Relaxed structures from a DFT study of interstitial H at the P core of the 90° Shockley partial in InP (F-43m)

They can include metastable forms and reference structures, such as a clean host or a free molecule. Learned potentials proposed many of the starting structures, and made any amorphous part.

The defect in the perfect supercell (HIn288P288, charge +1), relaxed in r2SCAN:
577
Lattice="21.7031 -20.4618 0 21.7031 20.4618 0 0 0 16.707" pbc="T T T"
P 21.703 -17.902 0
In 24.115 -17.052 0
P 16.88 -14.491 0
P 24.112 -14.495 0
In 19.292 -13.64 0
In 26.522 -13.645 0.001
P 12.058 -11.082 -0.001
P 19.291 -11.084 0
P 26.52 -11.087 0.001
In 14.469 -10.23 0
In 21.701 -10.232 0
In 28.929 -10.242 0.005
P 14.469 -7.673 0
P 21.699 -7.675 0
P 28.892 -7.681 0.013
In 9.648 -6.82 -0.001
In 16.879 -6.821 0
In 24.107 -6.82 0.001
In 31.274 -6.814 0.05
P 9.646 -4.263 0
P 16.879 -4.264 0
P 24.109 -4.263 0.002
P 31.339 -4.256 0.009
P 38.593 -4.248 0.017
In 4.827 -3.41 0
In 12.058 -3.412 0
In 19.29 -3.413 0
In 26.516 -3.407 0.005
In 33.729 -3.342 0.049
P 4.823 -0.853 0
P 12.057 -0.854 0
P 19.291 -0.855 -0.001
P 26.523 -0.851 0.002
P 33.753 -0.808 0.011
P 40.996 -0.847 0.001
In 0.005 0.004 0
In 7.235 -0.002 0
In 14.469 -0.004 0
In 21.701 -0.002 0
In 28.93 0.008 0.005
In 36.179 0.012 0.004
P 7.233 2.556 0
P 14.469 2.555 0
P 21.704 2.556 -0.001
P 28.936 2.562 0.001
P 36.173 2.564 0
In 9.644 3.404 0
In 16.882 3.401 -0.001
In 24.114 3.41 -0.001
In 31.345 3.417 0
In 38.586 3.416 0.001
P 9.641 5.964 0.001
P 16.885 5.962 -0.001
P 31.349 5.972 -0.001
In 12.054 6.799 0.004
In 26.528 6.822 -0.001
In 33.761 6.823 0
P 12.047 9.365 0.017
In 28.94 10.233 -0.001
P 21.711 12.786 -0.001
P 28.94 12.789 -0.001
In 24.124 13.643 -0.001
P 24.117 16.199 0
In 19.311 17.062 0.004
P 14.493 12.772 0.067
In 20.498 -17.05 2.089
P 20.496 -14.494 2.089
P 27.729 -14.495 2.089
In 15.675 -13.639 2.089
In 22.907 -13.642 2.089
P 15.674 -11.082 2.088
P 22.906 -11.085 2.089
P 30.137 -11.086 2.093
In 10.853 -10.23 2.088
In 18.085 -10.231 2.089
In 25.315 -10.233 2.091
In 32.542 -10.233 2.104
P 10.853 -7.673 2.087
P 18.084 -7.674 2.089
P 25.304 -7.675 2.094
P 32.547 -7.672 2.098
In 13.264 -6.821 2.088
In 20.494 -6.822 2.089
In 27.705 -6.816 2.109
P 6.03 -4.262 2.088
P 13.263 -4.264 2.088
P 20.495 -4.265 2.089
P 27.723 -4.26 2.094
P 34.962 -4.256 2.097
In 8.442 -3.411 2.088
In 15.674 -3.413 2.088
In 22.904 -3.41 2.09
In 30.129 -3.4 2.102
In 37.375 -3.397 2.104
P 1.207 -0.852 2.088
P 8.44 -0.853 2.088
P 15.674 -0.854 2.088
P 22.907 -0.854 2.088
P 30.137 -0.846 2.093
P 37.378 -0.846 2.092
In 3.62 0 2.089
In 10.852 -0.003 2.089
In 18.086 -0.005 2.088
In 25.316 0.002 2.09
In 32.541 0.024 2.107
In 39.793 0.005 2.091
P 3.617 2.558 2.089
P 10.851 2.556 2.089
P 18.088 2.554 2.086
P 25.32 2.558 2.088
P 32.551 2.574 2.093
P 39.789 2.56 2.089
In 6.028 3.408 2.089
In 13.263 3.402 2.089
In 20.499 3.407 2.086
In 27.73 3.414 2.09
In 34.966 3.417 2.09
P 13.265 5.963 2.091
P 20.501 5.965 2.085
P 27.733 5.97 2.087
P 34.966 5.972 2.088
In 8.437 6.815 2.091
In 15.676 6.812 2.085
In 22.913 6.818 2.086
In 30.143 6.824 2.088
P 15.678 9.376 2.082
P 22.913 9.377 2.085
P 30.145 9.38 2.087
In 18.092 10.226 2.081
In 25.325 10.231 2.086
P 18.09 12.787 2.081
P 25.325 12.788 2.086
In 20.507 13.642 2.085
In 27.737 13.642 2.087
P 20.502 16.199 2.091
In 22.916 17.054 2.089
In 34.957 -6.814 2.158
P 21.703 -17.903 4.177
In 24.115 -17.052 4.177
P 16.88 -14.492 4.177
P 24.113 -14.494 4.177
In 19.291 -13.64 4.177
In 26.523 -13.644 4.178
P 12.058 -11.082 4.177
P 19.29 -11.084 4.177
P 26.521 -11.085 4.179
In 14.469 -10.23 4.177
In 21.7 -10.232 4.178
In 28.928 -10.233 4.182
P 14.468 -7.673 4.177
P 21.696 -7.675 4.179
P 28.929 -7.674 4.183
In 9.65 -6.82 4.176
In 16.879 -6.822 4.177
In 24.103 -6.82 4.183
In 31.335 -6.816 4.189
P 9.647 -4.263 4.176
P 16.879 -4.264 4.177
P 24.11 -4.263 4.179
P 31.344 -4.26 4.182
P 38.586 -4.26 4.181
In 4.827 -3.41 4.176
In 12.058 -3.412 4.177
In 19.29 -3.414 4.177
In 26.517 -3.406 4.183
In 33.751 -3.398 4.188
P 4.824 -0.852 4.177
P 12.057 -0.854 4.177
P 19.292 -0.857 4.175
P 40.997 -0.85 4.178
P 26.522 -0.85 4.179
P 33.758 -0.844 4.181
In 0.004 0.002 4.177
In 7.235 -0.001 4.177
In 14.469 -0.005 4.177
In 21.701 -0.002 4.176
In 28.93 0.006 4.182
In 36.17 0.009 4.181
P 7.234 2.557 4.177
P 14.47 2.554 4.177
P 21.704 2.555 4.174
P 28.935 2.562 4.179
P 36.171 2.563 4.178
In 9.645 3.405 4.177
In 16.881 3.403 4.173
In 24.115 3.41 4.176
In 31.344 3.421 4.182
In 38.584 3.414 4.178
P 9.644 5.965 4.178
P 16.884 5.963 4.17
P 24.118 5.967 4.173
P 31.348 5.975 4.178
In 12.054 6.813 4.178
In 19.295 6.816 4.171
In 26.528 6.822 4.175
In 33.761 6.824 4.177
P 12.056 9.375 4.181
P 19.296 9.376 4.168
P 26.529 9.379 4.174
In 14.468 10.216 4.172
In 21.709 10.229 4.172
In 28.941 10.232 4.175
P 14.485 12.777 4.195
P 21.709 12.787 4.171
P 28.942 12.789 4.174
In 16.894 13.647 4.172
In 24.122 13.642 4.173
P 24.118 16.199 4.177
In 19.298 17.057 4.178
In 20.498 -17.05 6.265
P 20.497 -14.493 6.266
P 27.73 -14.495 6.266
In 15.674 -13.639 6.266
In 22.907 -13.642 6.266
P 15.674 -11.083 6.265
P 22.906 -11.084 6.266
P 30.14 -11.086 6.266
In 10.853 -10.23 6.265
In 18.085 -10.231 6.266
In 25.315 -10.232 6.267
P 10.852 -7.673 6.265
P 18.083 -7.674 6.266
P 25.314 -7.674 6.268
P 32.551 -7.674 6.269
In 13.263 -6.821 6.265
In 20.492 -6.822 6.268
In 27.721 -6.818 6.27
In 34.958 -6.815 6.254
P 6.031 -4.262 6.264
P 13.263 -4.264 6.265
P 20.494 -4.264 6.266
P 27.727 -4.261 6.269
P 34.965 -4.259 6.269
In 8.443 -3.41 6.265
In 15.674 -3.413 6.265
In 22.903 -3.41 6.267
In 30.134 -3.404 6.269
In 37.378 -3.403 6.266
P 1.207 -0.852 6.265
P 8.441 -0.853 6.265
P 15.674 -0.855 6.265
P 22.906 -0.853 6.266
P 30.14 -0.849 6.268
P 37.378 -0.849 6.266
In 3.62 0.001 6.265
In 10.852 -0.003 6.265
In 18.086 -0.008 6.262
In 25.315 0.003 6.267
In 32.548 0.009 6.268
In 39.791 0.004 6.265
P 18.089 2.55 6.258
P 3.617 2.558 6.265
P 10.851 2.556 6.265
P 25.319 2.559 6.265
P 32.553 2.564 6.267
P 39.789 2.56 6.265
In 6.028 3.408 6.265
In 13.263 3.404 6.265
In 20.499 3.405 6.262
In 27.729 3.414 6.266
In 34.965 3.416 6.266
P 13.264 5.964 6.264
P 20.502 5.964 6.258
P 27.732 5.971 6.265
P 34.966 5.971 6.266
In 8.437 6.817 6.266
In 15.677 6.808 6.258
In 22.913 6.818 6.261
In 30.142 6.825 6.267
P 15.682 9.369 6.254
P 22.915 9.376 6.258
P 30.144 9.381 6.265
In 10.845 10.228 6.266
In 18.093 10.226 6.256
In 25.326 10.231 6.261
P 18.098 12.785 6.254
P 25.329 12.788 6.258
In 20.51 13.643 6.258
In 27.74 13.643 6.262
P 20.501 16.199 6.264
In 22.915 17.054 6.264
In 31.332 -6.816 8.349
In 33.751 -3.396 8.348
In 16.884 3.392 8.346
P 16.891 5.949 8.336
In 19.299 6.811 8.346
P 19.303 9.371 8.339
In 14.468 10.215 8.334
In 21.715 10.227 8.346
P 14.484 12.778 8.313
P 21.726 12.785 8.336
In 16.895 13.648 8.334
In 24.134 13.644 8.347
P 21.703 -17.903 8.353
In 24.115 -17.051 8.353
P 16.88 -14.492 8.354
P 24.113 -14.494 8.354
In 19.291 -13.64 8.354
In 26.523 -13.643 8.354
P 12.057 -11.083 8.354
P 19.29 -11.084 8.354
P 26.523 -11.085 8.355
In 14.469 -10.23 8.354
In 21.701 -10.231 8.354
In 28.932 -10.234 8.353
P 14.468 -7.674 8.354
P 21.7 -7.674 8.355
P 28.929 -7.675 8.357
In 9.648 -6.82 8.353
In 16.878 -6.822 8.354
In 24.109 -6.82 8.356
P 9.646 -4.263 8.353
P 16.879 -4.264 8.354
P 24.11 -4.263 8.355
P 31.345 -4.26 8.356
P 38.588 -4.261 8.351
In 4.828 -3.409 8.353
In 12.058 -3.413 8.354
In 19.289 -3.412 8.354
In 26.517 -3.407 8.355
P 4.824 -0.851 8.353
P 12.057 -0.855 8.354
P 19.291 -0.855 8.353
P 26.523 -0.851 8.355
P 40.997 -0.851 8.352
P 33.759 -0.844 8.355
In 0.004 0.003 8.353
In 7.236 -0.001 8.353
In 14.468 -0.005 8.353
In 21.7 -0.001 8.354
In 28.931 0.007 8.354
In 36.172 0.007 8.352
P 7.234 2.557 8.354
P 14.469 2.553 8.352
P 21.703 2.557 8.352
P 28.936 2.562 8.354
P 36.172 2.561 8.354
In 9.645 3.406 8.353
In 24.113 3.411 8.353
In 31.346 3.416 8.355
In 38.584 3.414 8.353
P 9.645 5.965 8.353
P 24.115 5.968 8.351
P 31.348 5.971 8.354
In 12.056 6.811 8.352
In 26.527 6.822 8.353
In 33.76 6.823 8.354
P 12.057 9.373 8.351
P 26.528 9.379 8.351
In 28.939 10.233 8.353
P 28.939 12.79 8.352
P 24.119 16.2 8.352
In 19.3 17.056 8.351
In 34.925 -6.792 10.33
In 20.499 -17.05 10.441
P 20.497 -14.493 10.442
P 27.73 -14.494 10.442
In 15.674 -13.64 10.442
In 22.908 -13.642 10.442
P 15.674 -11.083 10.442
P 22.907 -11.084 10.443
P 30.141 -11.086 10.442
In 10.852 -10.23 10.442
In 18.085 -10.231 10.442
In 25.317 -10.232 10.443
P 10.852 -7.673 10.442
P 18.084 -7.674 10.442
P 25.316 -7.674 10.444
P 32.543 -7.677 10.443
In 13.263 -6.821 10.442
In 20.493 -6.821 10.442
In 27.722 -6.819 10.443
P 6.03 -4.262 10.441
P 13.263 -4.264 10.442
P 20.495 -4.264 10.443
P 27.724 -4.262 10.444
P 34.966 -4.251 10.442
In 8.442 -3.411 10.442
In 15.673 -3.413 10.442
In 22.904 -3.41 10.443
In 30.126 -3.398 10.433
In 37.384 -3.402 10.433
P 1.208 -0.85 10.441
P 8.44 -0.853 10.442
P 15.674 -0.855 10.442
P 22.907 -0.853 10.442
P 30.14 -0.845 10.443
P 37.379 -0.85 10.441
In 3.621 0.001 10.441
In 10.852 -0.004 10.442
In 18.085 -0.005 10.442
In 25.315 0.002 10.442
In 32.549 0.009 10.442
In 39.793 0.005 10.439
P 3.617 2.559 10.442
P 10.85 2.555 10.441
P 18.087 2.553 10.44
P 25.319 2.559 10.441
P 32.554 2.562 10.443
P 39.789 2.56 10.442
In 6.029 3.409 10.442
In 13.262 3.401 10.441
In 20.498 3.406 10.44
In 27.729 3.414 10.442
In 34.966 3.414 10.442
P 13.264 5.963 10.44
P 20.5 5.965 10.438
P 27.732 5.97 10.441
P 34.966 5.97 10.442
In 8.437 6.815 10.44
In 15.686 6.781 10.422
In 22.912 6.819 10.44
In 30.142 6.824 10.441
P 15.7 9.339 10.4
P 22.913 9.377 10.438
P 30.144 9.38 10.441
In 10.847 10.222 10.434
In 18.108 10.216 10.429
In 25.325 10.232 10.44
P 18.132 12.778 10.4
P 25.325 12.789 10.44
In 20.539 13.644 10.422
In 27.737 13.643 10.441
P 20.503 16.2 10.44
In 22.917 17.056 10.441
P 14.653 12.658 12.222
P 21.704 -17.902 12.53
In 24.116 -17.051 12.53
P 16.88 -14.493 12.53
P 24.114 -14.493 12.53
In 19.291 -13.641 12.53
In 26.524 -13.643 12.53
P 12.057 -11.082 12.53
P 19.29 -11.084 12.53
P 26.525 -11.084 12.531
In 14.469 -10.23 12.53
In 21.701 -10.232 12.531
In 28.933 -10.234 12.528
P 14.468 -7.673 12.53
P 21.699 -7.675 12.531
P 28.933 -7.674 12.533
In 9.648 -6.82 12.53
In 16.879 -6.822 12.531
In 24.107 -6.82 12.53
In 31.326 -6.791 12.511
P 9.646 -4.263 12.53
P 16.879 -4.264 12.531
P 24.11 -4.263 12.531
P 38.587 -4.253 12.529
P 31.327 -4.247 12.534
In 4.827 -3.409 12.53
In 12.058 -3.412 12.53
In 19.289 -3.413 12.531
In 26.517 -3.406 12.532
In 33.725 -3.398 12.51
P 4.823 -0.852 12.53
P 12.057 -0.854 12.53
P 19.291 -0.855 12.53
P 26.522 -0.85 12.531
P 33.76 -0.847 12.532
P 40.997 -0.847 12.53
In 0.006 0.004 12.53
In 7.235 -0.002 12.53
In 14.469 -0.004 12.53
In 21.701 -0.001 12.53
In 28.93 0.006 12.531
In 36.173 0.005 12.527
P 7.233 2.557 12.53
P 14.469 2.555 12.53
P 21.703 2.556 12.529
P 28.936 2.561 12.531
P 36.172 2.559 12.531
In 9.644 3.403 12.53
In 16.882 3.401 12.529
In 24.114 3.41 12.53
In 31.345 3.417 12.53
In 38.584 3.413 12.53
P 9.641 5.964 12.53
P 16.883 5.962 12.527
P 24.116 5.968 12.528
P 31.348 5.972 12.53
In 12.052 6.802 12.529
In 19.296 6.812 12.527
In 26.527 6.822 12.529
In 33.76 6.823 12.53
P 12.05 9.371 12.529
P 19.299 9.373 12.525
P 26.528 9.379 12.528
In 14.488 10.097 12.497
In 21.713 10.23 12.527
In 28.94 10.233 12.529
P 21.71 12.788 12.527
P 28.94 12.79 12.53
In 24.124 13.642 12.529
In 17.013 13.668 12.498
P 24.117 16.199 12.529
In 19.307 17.063 12.529
H 13.996 13.122 13.396
In 20.499 -17.05 14.619
P 20.496 -14.494 14.619
P 27.73 -14.494 14.619
In 15.675 -13.639 14.618
In 22.908 -13.642 14.619
P 15.674 -11.083 14.618
P 22.907 -11.085 14.619
P 30.14 -11.084 14.619
In 10.853 -10.23 14.618
In 18.085 -10.231 14.619
In 25.316 -10.232 14.619
P 10.853 -7.673 14.618
P 18.084 -7.674 14.619
P 25.312 -7.674 14.619
P 32.47 -7.69 14.638
In 13.264 -6.821 14.619
In 20.494 -6.822 14.619
In 27.716 -6.815 14.617
P 6.03 -4.262 14.618
P 13.263 -4.263 14.619
P 20.495 -4.264 14.619
P 27.723 -4.26 14.623
P 34.954 -4.178 14.637
In 8.442 -3.411 14.619
In 15.674 -3.412 14.619
In 22.904 -3.41 14.62
In 30.125 -3.397 14.631
In 37.413 -3.401 14.635
P 1.207 -0.851 14.619
P 8.44 -0.853 14.619
P 15.674 -0.854 14.619
P 22.907 -0.853 14.619
P 30.137 -0.845 14.622
P 37.377 -0.85 14.619
In 3.62 0.001 14.619
In 10.852 -0.003 14.619
In 18.085 -0.005 14.618
In 25.316 0.002 14.62
In 32.544 0.013 14.615
In 39.794 0.006 14.619
P 3.617 2.558 14.619
P 10.851 2.556 14.619
P 18.088 2.554 14.617
P 25.32 2.558 14.618
P 32.553 2.566 14.618
P 39.789 2.56 14.619
In 6.028 3.408 14.619
In 13.263 3.402 14.618
In 20.499 3.406 14.617
In 27.729 3.414 14.619
In 34.966 3.415 14.618
P 13.263 5.964 14.619
P 20.5 5.965 14.615
P 27.732 5.97 14.617
P 34.966 5.97 14.618
In 8.437 6.814 14.619
In 15.679 6.801 14.619
In 22.912 6.818 14.616
In 30.143 6.824 14.618
P 15.682 9.37 14.622
P 22.913 9.377 14.616
P 30.144 9.38 14.618
In 10.855 10.195 14.635
In 18.1 10.221 14.612
In 25.325 10.231 14.617
P 18.097 12.784 14.622
P 25.325 12.788 14.617
In 20.517 13.644 14.619
In 27.737 13.642 14.618
P 20.501 16.2 14.618
In 22.917 17.054 14.618
In 34.666 -6.609 15.124
P 24.116 5.967 16.705
In 19.297 6.814 16.703
P 19.297 9.375 16.702
P 26.529 9.379 16.705
In 14.451 10.195 16.705
In 21.711 10.228 16.704
In 16.909 13.67 16.705
